Relaxed structures: F-43m AlP(110) on R3m InGaZnO4(11-20)

7 cells of AlP(110) on 3 of InGaZnO4(11-20), with [1-11] along [2-201]; the film is strained by +2.4% and −2.6% in the plane and −0.3% along its normal. The learned potential PET-MAD placed the film on the substrate, for up to three pairs of terminations. DFT then relaxed up to 6 Å on each side of the interface, with the rest of the substrate held and the rest of the film rigid, and the same atoms of each slab alone.

The interface (70 Al, 33 Ga, 33 In, 132 O, 70 P and 33 Zn atoms), relaxed in r2SCAN+rVV10:
371
Lattice="-3.822 8.5737 0 -13.3769 -8.5737 0 0 0 50.4" pbc="T T F"
O -15.221 -4.394 7.133
O -9.488 -4.394 7.133
O -7.577 4.18 7.133
O -13.064 -6.434 7.243
O -15.274 -0.741 7.162
O -9.541 -0.741 7.162
O -3.808 -0.741 7.162
O -11.153 2.14 7.243
O -5.42 2.14 7.243
O -11.594 -2.841 7.275
O -5.861 -2.841 7.275
O -3.95 5.733 7.275
In -11.442 -5.138 7.39
Ga -15.481 -2.555 7.404
Ga -9.748 -2.555 7.404
Ga -4.015 -2.555 7.404
In -9.531 3.436 7.39
In -3.798 3.436 7.39
Zn -13.01 -8.293 7.502
Zn -11.1 0.28 7.502
Zn -5.367 0.28 7.502
O -10.463 -6.574 8.803
In -14.308 -5.524 8.804
O -12.35 -0.506 8.771
O -6.617 -0.506 8.771
O -0.884 -0.506 8.771
Zn -14.282 -0.008 8.785
Zn -8.549 -0.008 8.785
Zn -2.816 -0.008 8.785
O -8.553 2 8.803
O -2.82 2 8.803
In -12.398 3.05 8.804
In -6.665 3.05 8.804
O -14.339 -2.477 8.948
Ga -12.453 -2.486 8.885
O -8.607 -2.477 8.948
Ga -6.72 -2.486 8.885
O -6.696 6.097 8.948
Ga -4.809 6.088 8.885
O -12.497 -4.435 9.117
O -10.586 4.138 9.117
O -4.853 4.138 9.117
O -13.399 -6.634 10.533
O -9.589 -4.479 10.527
O -11.461 -2.397 10.542
O -5.728 -2.397 10.542
O -15.241 -0.502 10.497
O -9.508 -0.502 10.497
O -3.775 -0.502 10.497
O -11.488 1.939 10.533
O -5.755 1.939 10.533
O -7.678 4.095 10.527
O -1.945 4.095 10.527
O -3.817 6.177 10.542
In -11.465 -5.611 10.56
Ga -15.294 -2.521 10.564
Ga -9.561 -2.521 10.564
Zn -17.178 -0.022 10.553
Zn -11.445 -0.022 10.553
Zn -5.712 -0.022 10.553
In -9.554 2.963 10.56
In -3.821 2.963 10.56
Ga -7.65 6.053 10.564
O -10.51 -6.6 12.189
In -14.332 -5.541 12.189
O -12.421 -4.467 12.189
O -14.332 -2.5 12.189
Ga -12.421 -2.518 12.189
O -8.599 -2.5 12.189
Ga -6.688 -2.518 12.189
O -12.421 -0.55 12.189
O -0.956 -0.55 12.189
O -6.688 -0.55 12.189
Zn -14.332 0.006 12.189
Zn -8.599 0.006 12.189
Zn -2.866 0.006 12.189
O -8.599 1.974 12.189
O -2.866 1.974 12.189
In -12.421 3.033 12.189
In -6.688 3.033 12.189
O -10.51 4.107 12.189
O -4.777 4.107 12.189
O -6.688 6.074 12.189
Ga -4.777 6.055 12.189
Zn -13.377 -8.567 13.844
O -13.377 -6.6 13.844
In -11.466 -5.541 13.844
O -9.555 -4.467 13.844
Ga -15.288 -2.518 13.844
O -11.466 -2.5 13.844
Ga -9.555 -2.518 13.844
O -5.733 -2.5 13.844
O -15.288 -0.55 13.844
O -9.555 -0.55 13.844
O -3.822 -0.55 13.844
Zn -11.466 0.006 13.844
Zn -5.733 0.006 13.844
O -11.466 1.974 13.844
O -5.733 1.974 13.844
In -9.555 3.033 13.844
In -3.822 3.033 13.844
O -7.644 4.107 13.844
O -1.911 4.107 13.844
Ga -7.644 6.055 13.844
O -3.822 6.074 13.844
O -10.51 -6.6 15.499
In -14.332 -5.541 15.499
O -12.421 -4.467 15.499
O -14.332 -2.5 15.499
Ga -12.421 -2.518 15.499
O -8.599 -2.5 15.499
Ga -6.688 -2.518 15.499
O -12.421 -0.55 15.499
O -0.956 -0.55 15.499
O -6.688 -0.55 15.499
Zn -14.332 0.006 15.499
Zn -8.599 0.006 15.499
Zn -2.866 0.006 15.499
O -8.599 1.974 15.499
O -2.866 1.974 15.499
In -12.421 3.033 15.499
In -6.688 3.033 15.499
O -10.51 4.107 15.499
O -4.777 4.107 15.499
O -6.688 6.074 15.499
Ga -4.777 6.055 15.499
Zn -13.377 -8.567 17.154
O -13.377 -6.6 17.154
In -11.466 -5.541 17.154
O -9.555 -4.467 17.154
Ga -15.288 -2.518 17.154
O -11.466 -2.5 17.154
Ga -9.555 -2.518 17.154
O -5.733 -2.5 17.154
O -15.288 -0.55 17.154
O -9.555 -0.55 17.154
O -3.822 -0.55 17.154
Zn -11.466 0.006 17.154
Zn -5.733 0.006 17.154
O -11.466 1.974 17.154
O -5.733 1.974 17.154
In -9.555 3.033 17.154
In -3.822 3.033 17.154
O -7.644 4.107 17.154
O -1.911 4.107 17.154
Ga -7.644 6.055 17.154
O -3.822 6.074 17.154
O -10.51 -6.6 18.809
In -14.332 -5.541 18.809
O -12.421 -4.467 18.809
O -14.332 -2.5 18.809
Ga -12.421 -2.518 18.809
O -8.599 -2.5 18.809
Ga -6.688 -2.518 18.809
O -12.421 -0.55 18.809
O -0.956 -0.55 18.809
O -6.688 -0.55 18.809
Zn -14.332 0.006 18.809
Zn -8.599 0.006 18.809
Zn -2.866 0.006 18.809
O -8.599 1.974 18.809
O -2.866 1.974 18.809
In -12.421 3.033 18.809
In -6.688 3.033 18.809
O -10.51 4.107 18.809
O -4.777 4.107 18.809
O -6.688 6.074 18.809
Ga -4.777 6.055 18.809
Zn -13.355 -8.526 20.398
Ga -15.256 -2.555 20.447
O -11.393 -2.518 20.379
O -5.68 -2.532 20.363
Zn -11.402 0.029 20.421
Zn -5.696 0.007 20.448
O -11.423 1.989 20.427
O -3.757 6.034 20.39
O -13.302 -6.575 20.454
In -11.431 -5.463 20.462
Ga -9.504 -2.496 20.477
O -3.772 -0.554 20.548
O -15.292 -0.546 20.49
O -5.71 1.983 20.5
In -9.533 3.041 20.464
In -3.803 3.005 20.485
O -1.908 4.036 20.5
O -7.639 4.082 20.515
Ga -7.603 6.054 20.485
O -9.499 -4.483 20.558
O -9.496 -0.506 20.567
Zn -14.246 0.204 21.892
O -14.252 -2.654 22.009
Ga -6.546 -2.553 22.023
Ga -12.354 -2.488 22.021
O -8.422 -2.474 22.037
O -12.53 -0.542 21.966
O -6.438 5.933 21.989
In -14.288 -5.608 22.104
O -12.354 -4.428 22.148
O -6.574 -0.506 22.14
O -0.906 -0.473 22.067
Zn -2.744 0.059 22.092
In -12.323 2.977 22.143
In -6.622 3.076 22.124
Ga -4.591 6.089 22.055
Zn -8.412 0.054 22.152
O -10.431 4.065 22.244
O -4.682 4.053 22.238
O -10.481 -6.487 22.348
O -8.472 2.016 22.274
O -2.867 1.98 22.28
O -5.042 -2.303 23.02
O -11.032 -2.156 23.273
O -3.337 6.404 23.346
O -11.37 1.638 23.419
O -13.311 -6.585 23.697
Ga -15.1 -2.883 23.677
Ga -9.289 -2.275 23.697
Zn -17.11 -0.18 23.741
Zn -11.562 -0.243 23.709
Ga -7.274 5.801 23.671
In -11.459 -5.319 23.85
Zn -5.449 -0.567 23.807
In -9.645 2.81 23.841
In -3.816 3.154 23.962
O -1.742 3.828 24.133
O -8.683 -0.575 24.247
O -7.376 4.01 24.214
O -5.058 1.331 24.333
O -8.989 -3.912 24.438
O -2.88 -1.203 24.39
O -14.098 -1.743 24.583
Al -14.145 -6.009 25.288
Al -7.673 -0.275 25.712
P -6.306 -2.142 25.766
P -5.921 1.424 25.808
P -4.722 4.986 25.786
Al -5.72 7.247 25.845
Al -8.038 -3.723 25.907
Al -6.633 3.67 25.855
P -12.475 -4.493 25.98
Al -13.36 -2.257 26.038
P -11.556 -0.836 26.015
P -0.199 0.254 25.957
P -10.707 2.858 26.121
Al -12.331 1.238 26.367
P -2.344 2.673 27.46
Al -4.213 1.197 27.635
Al -15.931 -0.11 27.74
Al -3.358 4.765 27.71
P -9.404 -3.39 27.823
Al -5.067 -2.413 27.751
P -14.939 -2.239 27.795
P -3.241 -0.962 27.762
P -8.574 0.293 27.838
P -14.143 1.498 27.78
P -7.818 4.048 27.844
Al -11.195 -4.897 27.879
Al -10.322 -1.228 27.935
Al -9.458 2.44 28.015
Al -1.102 2.39 29.56
P -13.417 -8.296 29.69
P -12.642 -4.667 29.721
Al -8.087 -3.698 29.74
Al -13.597 -2.519 29.713
P -6.315 -2.177 29.736
P -11.802 -0.985 29.743
Al -7.222 -0.019 29.737
Al -12.767 1.157 29.727
P -5.453 1.526 29.663
Al -6.422 3.68 29.72
P -4.639 5.193 29.683
Al -5.666 7.327 29.675
P -10.994 2.705 29.761
Al -11.247 -4.936 31.632
P -9.455 -3.406 31.632
Al -4.968 -2.486 31.632
P -14.915 -2.182 31.632
Al -10.428 -1.261 31.632
P -3.176 -0.957 31.632
Al -15.888 -0.037 31.632
P -8.636 0.268 31.632
Al -4.149 1.188 31.632
P -14.096 1.493 31.632
Al -9.609 2.413 31.632
P -2.357 2.718 31.632
P -7.817 3.942 31.632
Al -3.33 4.863 31.632
P -13.414 -8.306 33.557
Al -14.386 -6.161 33.557
P -12.595 -4.631 33.557
Al -8.107 -3.711 33.557
Al -13.567 -2.486 33.557
P -6.316 -2.182 33.557
P -11.776 -0.957 33.557
Al -7.288 -0.037 33.557
Al -12.748 1.188 33.557
P -5.497 1.493 33.557
P -10.957 2.718 33.557
Al -6.469 3.638 33.557
P -4.678 5.167 33.557
Al -5.65 7.312 33.557
Al -11.247 -4.936 35.482
P -9.455 -3.406 35.482
Al -4.968 -2.486 35.482
P -14.915 -2.182 35.482
Al -10.428 -1.261 35.482
P -3.176 -0.957 35.482
Al -15.888 -0.037 35.482
P -8.636 0.268 35.482
Al -4.149 1.188 35.482
P -14.096 1.493 35.482
Al -9.609 2.413 35.482
P -2.357 2.718 35.482
P -7.817 3.942 35.482
Al -3.33 4.863 35.482
P -13.414 -8.306 37.408
Al -14.386 -6.161 37.408
P -12.595 -4.631 37.408
Al -8.107 -3.711 37.408
Al -13.567 -2.486 37.408
P -6.316 -2.182 37.408
P -11.776 -0.957 37.408
Al -7.288 -0.037 37.408
Al -12.748 1.188 37.408
P -5.497 1.493 37.408
P -10.957 2.718 37.408
Al -6.469 3.638 37.408
P -4.678 5.167 37.408
Al -5.65 7.312 37.408
Al -11.231 -4.934 39.306
P -9.435 -3.406 39.346
Al -4.952 -2.484 39.306
P -14.895 -2.182 39.346
Al -10.412 -1.259 39.306
P -3.155 -0.957 39.346
Al -15.872 -0.035 39.306
P -8.616 0.268 39.346
Al -4.133 1.19 39.306
P -14.075 1.493 39.346
Al -9.593 2.415 39.306
P -2.337 2.718 39.346
P -7.796 3.943 39.346
Al -3.314 4.865 39.306
P -13.42 -8.297 41.231
P -12.601 -4.623 41.231
P -6.322 -2.173 41.231
P -11.782 -0.948 41.231
P -5.503 1.501 41.231
P -10.963 2.726 41.231
P -4.684 5.176 41.231
Al -14.387 -6.152 41.329
Al -8.108 -3.703 41.329
Al -13.569 -2.478 41.329
Al -7.289 -0.028 41.329
Al -12.749 1.197 41.329
Al -6.47 3.646 41.329
Al -5.652 7.321 41.329
Al -10.848 -5.015 42.711
Al -4.569 -2.565 42.711
Al -10.029 -1.341 42.711
Al -15.489 -0.116 42.711
Al -3.75 1.109 42.711
Al -9.21 2.334 42.711
Al -2.931 4.783 42.711
P -9.323 -3.427 43.337
P -14.783 -2.202 43.337
P -3.045 -0.978 43.337
P -8.504 0.247 43.337
P -13.964 1.472 43.337
P -2.225 2.697 43.337
P -7.686 3.922 43.337

The strained slab of F-43m AlP(110) alone (70 Al and 70 P atoms), relaxed in r2SCAN+rVV10:
140
Lattice="-3.822 8.5737 0 -13.3769 -8.5737 0 0 0 30.72" pbc="T T F"
P -13.271 -8.343 6.525
P -12.453 -4.668 6.525
P -6.173 -2.22 6.524
P -11.633 -0.994 6.525
P -5.355 1.455 6.525
P -10.814 2.68 6.525
P -4.535 5.129 6.525
Al -13.987 -6.255 7.149
Al -7.708 -3.805 7.148
Al -13.168 -2.58 7.149
Al -6.889 -0.131 7.149
Al -12.349 1.095 7.149
Al -6.07 3.543 7.149
Al -5.251 7.218 7.149
Al -11.249 -4.941 8.537
Al -4.97 -2.492 8.537
Al -10.43 -1.266 8.537
Al -15.889 -0.042 8.537
Al -4.151 1.183 8.537
Al -9.611 2.408 8.537
Al -3.331 4.857 8.537
P -9.455 -3.413 8.637
P -14.915 -2.189 8.637
P -3.176 -0.964 8.637
P -8.636 0.261 8.637
P -14.096 1.486 8.637
P -2.357 2.71 8.637
P -7.817 3.935 8.637
P -13.381 -8.322 10.529
P -12.562 -4.648 10.529
P -6.282 -2.198 10.529
P -11.742 -0.973 10.529
P -5.464 1.476 10.529
P -10.923 2.701 10.529
P -4.645 5.151 10.529
Al -14.366 -6.173 10.569
Al -8.087 -3.723 10.569
Al -13.547 -2.498 10.569
Al -7.268 -0.049 10.569
Al -12.728 1.176 10.569
Al -6.449 3.625 10.569
Al -5.63 7.3 10.569
Al -11.239 -4.949 12.475
P -9.447 -3.419 12.475
Al -4.96 -2.499 12.475
P -14.907 -2.195 12.475
Al -10.42 -1.274 12.475
P -3.168 -0.97 12.475
Al -15.879 -0.049 12.475
P -8.628 0.255 12.475
Al -4.141 1.175 12.475
P -14.088 1.48 12.475
Al -9.601 2.4 12.475
P -2.349 2.705 12.475
P -7.809 3.929 12.475
Al -3.322 4.85 12.475
P -13.405 -8.319 14.401
Al -14.378 -6.174 14.401
P -12.586 -4.644 14.401
Al -8.099 -3.724 14.401
Al -13.559 -2.499 14.401
P -6.308 -2.195 14.401
P -11.768 -0.97 14.401
Al -7.28 -0.049 14.401
Al -12.74 1.175 14.401
P -5.489 1.48 14.401
P -10.948 2.705 14.401
Al -6.461 3.625 14.401
P -4.67 5.154 14.401
Al -5.642 7.299 14.401
Al -11.239 -4.949 16.326
P -9.447 -3.419 16.326
Al -4.96 -2.499 16.326
P -14.907 -2.195 16.326
Al -10.42 -1.274 16.326
P -3.168 -0.97 16.326
Al -15.879 -0.049 16.326
P -8.628 0.255 16.326
Al -4.141 1.175 16.326
P -14.088 1.48 16.326
Al -9.601 2.4 16.326
P -2.349 2.705 16.326
P -7.809 3.929 16.326
Al -3.322 4.85 16.326
P -13.405 -8.319 18.251
Al -14.378 -6.174 18.252
P -12.586 -4.644 18.251
Al -8.099 -3.724 18.252
Al -13.559 -2.499 18.252
P -6.308 -2.195 18.251
P -11.768 -0.97 18.251
Al -7.28 -0.049 18.252
Al -12.74 1.175 18.252
P -5.489 1.48 18.251
P -10.948 2.705 18.251
Al -6.461 3.625 18.252
P -4.67 5.154 18.251
Al -5.642 7.299 18.252
Al -11.223 -4.947 20.15
Al -4.944 -2.497 20.15
Al -10.404 -1.272 20.15
Al -15.864 -0.048 20.15
Al -4.125 1.177 20.15
Al -9.585 2.402 20.15
Al -3.306 4.852 20.15
P -9.426 -3.419 20.19
P -14.886 -2.194 20.19
P -3.147 -0.97 20.19
P -8.607 0.255 20.19
P -14.067 1.48 20.19
P -2.328 2.705 20.19
P -7.788 3.93 20.19
P -13.412 -8.31 22.075
P -12.593 -4.636 22.075
P -6.314 -2.186 22.075
P -11.774 -0.961 22.075
P -5.495 1.488 22.075
P -10.955 2.713 22.075
P -4.676 5.163 22.075
Al -14.379 -6.165 22.173
Al -8.1 -3.716 22.173
Al -13.56 -2.491 22.173
Al -7.281 -0.041 22.173
Al -12.741 1.184 22.173
Al -6.462 3.633 22.173
Al -5.643 7.308 22.173
Al -10.84 -5.028 23.555
Al -4.561 -2.578 23.555
Al -10.021 -1.353 23.555
Al -15.481 -0.129 23.555
Al -3.742 1.096 23.555
Al -9.202 2.321 23.555
Al -2.923 4.771 23.555
P -9.315 -3.44 24.18
P -14.775 -2.215 24.18
P -3.036 -0.99 24.18
P -8.496 0.235 24.18
P -13.956 1.459 24.18
P -2.217 2.684 24.18
P -7.677 3.909 24.18
